Relaxed structures: I4/m Zr5Te4(110) on P-3m1 Sb2Te(0001)

4 cells of Zr5Te4(110) on 7 of Sb2Te(0001), with [001] along [1-100]; the film is strained by −1.1% and −3.4% in the plane and +2.2% along its normal. The learned potential PET-MAD placed the film on the substrate, for up to three pairs of terminations. DFT then relaxed up to 6 Å on each side of the interface, with the rest of the substrate held and the rest of the film rigid, and the same atoms of each slab alone.

The interface (42 Sb, 53 Te and 40 Zr atoms), relaxed in r2SCAN+rVV10:
135
Lattice="0 7.4751 0 -15.1051 -3.7375 0 0 0 44.8" pbc="T T F"
Sb -15.101 -3.735 6.918
Sb -12.943 0.003 6.918
Sb -8.627 0.003 6.918
Sb -4.311 0.003 6.918
Sb -10.785 3.74 6.918
Sb -6.469 3.74 6.918
Sb -2.154 3.74 6.918
Sb -15.1 -1.238 8.433
Sb -10.784 -1.238 8.433
Sb -6.468 -1.238 8.433
Sb -12.942 2.499 8.433
Sb -8.626 2.499 8.433
Sb -4.31 2.499 8.433
Sb -2.152 6.237 8.433
Sb -12.951 -2.494 10.735
Sb -10.793 1.243 10.735
Sb -6.477 1.243 10.735
Sb -2.162 1.243 10.735
Sb -8.635 4.981 10.735
Sb -4.319 4.981 10.735
Sb -0.004 4.981 10.735
Sb -12.947 0 12.249
Sb -8.632 0 12.249
Sb -4.316 0 12.249
Sb 0 0 12.249
Sb -10.789 3.737 12.249
Sb -6.474 3.737 12.249
Sb -2.158 3.737 12.249
Te -10.789 -1.246 14.8
Te -6.474 -1.246 14.8
Te -12.947 2.492 14.8
Te -8.632 2.492 14.8
Te -4.316 2.492 14.8
Te 0 2.492 14.8
Te -2.158 6.229 14.8
Sb -12.947 -2.492 16.49
Sb -10.789 1.246 16.49
Sb -6.474 1.246 16.49
Sb -2.158 1.246 16.49
Sb -8.632 4.983 16.49
Sb -4.316 4.983 16.49
Sb 0 4.983 16.49
Te -8.662 0.016 18.444
Te -4.312 -0.013 18.427
Te -10.783 3.747 18.438
Te -6.461 3.779 18.36
Te -2.19 3.756 18.41
Te -12.924 -0.018 18.611
Te -0.019 0 18.575
Sb -4.34 2.482 20.316
Sb -8.558 2.588 20.334
Sb -6.491 -1.266 20.364
Sb -10.702 -1.241 20.363
Sb -0.153 2.301 20.447
Sb -2.182 6.212 20.427
Sb -12.869 2.277 20.489
Te -10.562 1.225 21.935
Te -4.442 4.946 22.011
Te -6.467 1.241 22.121
Te -2.296 1.194 22.051
Te -8.406 4.954 22.239
Te -13.294 -2.394 22.354
Te -14.718 1.326 22.576
Zr -13.774 -0.633 24.79
Zr -13.784 3.123 24.796
Zr -6.251 4.93 24.791
Te -4.041 -0.634 25.013
Zr -6.205 1.27 25.037
Te -4.002 3.098 25.025
Te -11.479 -2.512 25.064
Te -11.613 1.24 25.103
Te -8.253 -0.636 25.698
Te -0.706 1.242 25.695
Te -8.277 3.108 25.72
Te -0.694 4.973 25.784
Zr -3.27 1.226 27.134
Zr -3.271 4.975 27.116
Zr -10.825 -0.625 27.16
Zr -10.827 3.086 27.173
Zr -13.291 -2.505 27.523
Zr -5.753 -0.658 27.536
Zr -5.754 3.128 27.535
Zr -13.31 1.235 27.573
Zr -8.19 1.229 27.959
Zr -0.632 3.081 27.968
Zr -8.199 4.98 27.952
Zr -0.631 6.867 27.965
Te -10.757 -2.504 29.379
Te -3.204 -0.64 29.361
Te -10.75 1.227 29.4
Te -3.206 3.101 29.357
Te -15.061 -2.502 30.114
Zr -12.847 -0.636 30.092
Te -7.509 -0.633 30.114
Te -15.061 1.236 30.114
Zr -5.294 1.232 30.092
Zr -12.847 3.101 30.092
Te -7.509 3.104 30.114
Zr -5.294 4.97 30.092
Te -11.595 -0.67 32.746
Te -4.042 1.199 32.746
Te -11.595 3.068 32.746
Te -4.042 4.937 32.746
Zr -13.809 -2.529 32.764
Zr -6.256 -0.661 32.764
Zr -13.809 1.208 32.764
Zr -6.256 3.077 32.764
Te -8.318 1.219 33.539
Te -0.765 3.088 33.539
Te -8.318 4.957 33.539
Te -0.765 6.826 33.539
Zr -10.907 -2.533 34.877
Zr -3.354 -0.664 34.877
Zr -10.907 1.205 34.877
Zr -3.354 3.074 34.877
Zr -13.34 -0.659 35.288
Zr -5.787 1.21 35.288
Zr -13.34 3.079 35.288
Zr -5.787 4.948 35.288
Zr -8.211 -0.655 35.789
Zr -0.659 1.214 35.789
Zr -8.211 3.083 35.789
Zr -0.659 4.951 35.789
Te -10.778 -0.66 37.134
Te -3.226 1.208 37.134
Te -10.778 3.077 37.134
Te -3.226 4.946 37.134
Zr -12.899 -2.527 37.59
Zr -5.347 -0.659 37.59
Zr -12.899 1.21 37.59
Zr -5.347 3.079 37.59
Te -15.047 -0.657 37.92
Te -7.494 1.212 37.92
Te -15.047 3.081 37.92
Te -7.494 4.949 37.92

The strained slab of I4/m Zr5Te4(110) alone (32 Te and 40 Zr atoms), relaxed in r2SCAN+rVV10:
72
Lattice="0 7.4751 0 -15.1051 -3.7375 0 0 0 26.88" pbc="T T F"
Te -11.557 -2.506 6.973
Te -4.004 -0.637 6.973
Te -11.557 1.232 6.973
Te -4.004 3.101 6.973
Zr -13.73 -0.635 7.272
Zr -6.178 1.234 7.272
Zr -13.73 3.102 7.272
Zr -6.178 4.971 7.272
Te -8.282 -0.631 7.726
Te -0.73 1.237 7.726
Te -8.282 3.106 7.726
Te -0.73 4.975 7.726
Zr -10.805 -0.639 9.118
Zr -3.253 1.23 9.118
Zr -10.805 3.099 9.118
Zr -3.253 4.968 9.118
Zr -13.288 -2.502 9.579
Zr -5.735 -0.633 9.579
Zr -13.288 1.236 9.579
Zr -5.735 3.104 9.579
Zr -8.195 1.236 9.98
Zr -0.642 3.104 9.98
Zr -8.195 4.973 9.98
Zr -0.642 6.842 9.98
Te -10.749 -2.509 11.357
Te -3.196 -0.64 11.357
Te -10.749 1.229 11.357
Te -3.196 3.098 11.357
Te -15.048 -2.503 12.125
Zr -12.833 -0.637 12.103
Te -7.496 -0.634 12.125
Te -15.048 1.235 12.125
Zr -5.281 1.232 12.103
Zr -12.833 3.101 12.103
Te -7.496 3.104 12.125
Zr -5.281 4.969 12.103
Zr -13.796 -2.53 14.774
Te -11.582 -0.67 14.757
Zr -6.243 -0.661 14.774
Zr -13.796 1.207 14.774
Te -4.029 1.199 14.757
Te -11.582 3.067 14.757
Zr -6.243 3.076 14.774
Te -4.029 4.936 14.757
Te -8.305 1.219 15.549
Te -0.752 3.088 15.549
Te -8.305 4.956 15.549
Te -0.752 6.825 15.549
Zr -10.894 -2.533 16.888
Zr -3.341 -0.664 16.888
Zr -10.894 1.204 16.888
Zr -3.341 3.073 16.888
Zr -13.327 -0.659 17.299
Zr -5.774 1.209 17.299
Zr -13.327 3.078 17.299
Zr -5.774 4.947 17.299
Zr -8.198 -0.655 17.8
Zr -0.645 1.213 17.8
Zr -8.198 3.082 17.8
Zr -0.645 4.951 17.8
Te -10.765 -0.661 19.144
Te -3.213 1.208 19.144
Te -10.765 3.076 19.144
Te -3.213 4.945 19.144
Zr -12.886 -2.528 19.6
Zr -5.333 -0.659 19.6
Zr -12.886 1.21 19.6
Zr -5.333 3.078 19.6
Te -15.034 -0.658 19.93
Te -7.481 1.211 19.93
Te -15.034 3.08 19.93
Te -7.481 4.949 19.93

The interface (42 Sb, 53 Te and 40 Zr atoms), relaxed in r2SCAN+rVV10:
135
Lattice="0 7.4751 0 -15.1051 -3.7375 0 0 0 44.8" pbc="T T F"
Te -10.789 -1.245 7.014
Te -6.473 -1.245 7.014
Te -12.947 2.493 7.014
Te -8.631 2.493 7.014
Te -4.315 2.493 7.014
Te 0 2.493 7.014
Te -2.158 6.23 7.014
Sb -12.943 -2.487 8.692
Sb -15.1 1.25 8.692
Sb -10.785 1.25 8.692
Sb -6.469 1.25 8.692
Sb -2.153 1.25 8.692
Sb -8.627 4.988 8.692
Sb -4.311 4.988 8.692
Te -12.947 0.002 10.655
Te -8.631 0.002 10.655
Te -4.315 0.002 10.655
Te 0.001 0.002 10.655
Te -10.789 3.739 10.655
Te -6.473 3.739 10.655
Te -2.157 3.739 10.655
Sb -10.789 -1.246 12.575
Sb -6.474 -1.246 12.575
Sb -12.947 2.492 12.575
Sb -8.632 2.492 12.575
Sb -4.316 2.492 12.575
Sb 0 2.492 12.575
Sb -2.158 6.229 12.575
Te -12.947 -2.492 14.265
Te -10.789 1.246 14.265
Te -6.474 1.246 14.265
Te -2.158 1.246 14.265
Te -8.632 4.983 14.265
Te -4.316 4.983 14.265
Te 0 4.983 14.265
Sb -12.947 0 16.816
Sb -8.632 0 16.816
Sb -4.316 0 16.816
Sb 0 0 16.816
Sb -10.789 3.737 16.816
Sb -6.474 3.737 16.816
Sb -2.158 3.737 16.816
Sb -10.798 -1.245 18.341
Sb -12.945 2.512 18.332
Sb -8.619 2.497 18.312
Sb -4.313 2.522 18.314
Sb -6.445 -1.259 18.354
Sb -15.103 -1.212 18.356
Sb -2.164 6.311 18.4
Sb -8.679 5.031 20.44
Sb -2.307 1.142 20.492
Sb -6.477 1.215 20.516
Sb -10.671 1.33 20.473
Sb -12.92 -2.553 20.744
Sb -15.031 1.154 20.686
Sb -4.328 4.93 20.831
Sb -12.723 0.033 21.993
Sb -8.623 0.034 22.034
Sb -6.7 3.696 22.012
Sb -4.378 0.039 22.129
Sb -0.27 0.072 22.174
Sb -10.587 3.716 22.154
Sb -1.914 3.825 22.476
Zr -0.9 1.803 24.745
Zr -8.443 3.677 24.733
Zr -0.888 5.623 24.749
Te -6.241 5.603 24.927
Te -13.855 -0.031 24.999
Zr -8.408 0.03 24.989
Te -6.194 1.84 24.954
Te -13.673 3.709 24.973
Te -10.46 -1.885 25.616
Te -2.938 -0.029 25.629
Te -10.489 1.856 25.64
Te -2.91 3.718 25.691
Zr -5.479 3.732 27.041
Zr -13.037 -1.869 27.062
Zr -5.481 -0.03 27.071
Zr -13.044 1.816 27.07
Zr -0.401 -0.03 27.429
Zr -7.959 -1.915 27.457
Zr -7.962 1.885 27.46
Zr -0.425 3.711 27.493
Zr -10.404 -0.026 27.879
Zr -2.844 1.829 27.88
Zr -10.411 3.729 27.874
Zr -2.846 5.599 27.888
Te -12.965 -0.023 29.312
Te -5.415 1.855 29.281
Te -12.976 3.717 29.276
Te -5.415 5.583 29.292
Zr -15.059 -1.889 30.011
Te -9.721 -1.892 30.032
Zr -7.506 -0.02 30.011
Te -2.168 -0.023 30.032
Zr -15.059 1.848 30.011
Te -9.721 1.845 30.032
Zr -7.506 3.717 30.011
Te -2.168 3.714 30.032
Te -13.807 -1.856 32.664
Zr -8.468 -1.865 32.682
Te -6.254 0.013 32.664
Zr -0.916 0.004 32.682
Te -13.807 1.882 32.664
Zr -8.468 1.873 32.682
Zr -0.916 3.742 32.682
Te -6.254 3.75 32.664
Te -10.53 -0.007 33.457
Te -2.977 1.861 33.457
Te -10.53 3.73 33.457
Te -2.977 5.599 33.457
Zr -13.119 0.007 34.795
Zr -5.566 1.876 34.795
Zr -13.119 3.745 34.795
Zr -5.566 5.613 34.795
Zr -7.999 0.002 35.206
Zr -0.447 1.871 35.206
Zr -7.999 3.74 35.206
Zr -0.447 5.609 35.206
Zr -10.423 -1.871 35.707
Zr -2.871 -0.002 35.707
Zr -10.423 1.867 35.707
Zr -2.871 3.736 35.707
Te -12.991 -1.865 37.052
Te -5.438 0.004 37.052
Te -12.991 1.872 37.052
Te -5.438 3.741 37.052
Zr -7.559 -1.867 37.507
Zr -0.006 0.002 37.507
Zr -7.559 1.871 37.507
Zr -0.006 3.74 37.507
Te -9.706 0 37.838
Te -2.154 1.869 37.838
Te -9.706 3.738 37.838
Te -2.154 5.607 37.838
